Relaxed structures from a DFT study of the gas-phase ligand exchange ZrCl4 + AlH(CH3)2 → ZrHCl3 + Al(CH3)2Cl

They can include metastable forms and fragments. Learned potentials proposed many of the starting structures.

An intermediate (1 Al, 2 C, 4 Cl, 7 H and 1 Zr atoms, singlet), relaxed in ωB97X-D3(BJ):
15
pbc="F F F"
Zr -1.418 -1.782 -0.971
Cl -1.96 0.364 0.161
Cl -3.711 -2.167 -1.216
Cl -0.688 -3.592 0.269
Cl -0.635 -1.783 -3.147
Al 0.364 0.514 0.279
C 0.903 1.913 -0.956
H 1.995 1.91 -1.114
H 0.632 2.913 -0.576
H 0.427 1.793 -1.943
C 0.853 0.259 2.141
H 1.941 0.113 2.253
H 0.577 1.133 2.755
H 0.356 -0.624 2.577
H 0.363 -0.965 -0.512

An intermediate (1 Al, 2 C, 4 Cl, 7 H and 1 Zr atoms, singlet), relaxed in ωB97X-D3(BJ):
15
pbc="F F F"
Zr -1.466 -1.216 0.859
Cl -1.09 -0.66 3.091
Cl -3.686 -0.599 0.426
Cl -1.428 -3.537 0.893
Cl -0.897 -1.121 -1.719
Al 0.642 -0.056 -0.494
C 2.317 0.504 -1.267
H 2.978 0.955 -0.508
H 2.157 1.254 -2.06
H 2.853 -0.347 -1.715
C -0.607 1.237 0.395
H -0.036 1.728 1.199
H -0.663 1.931 -0.466
H -1.656 1.214 0.739
H 0.581 -1.287 0.628
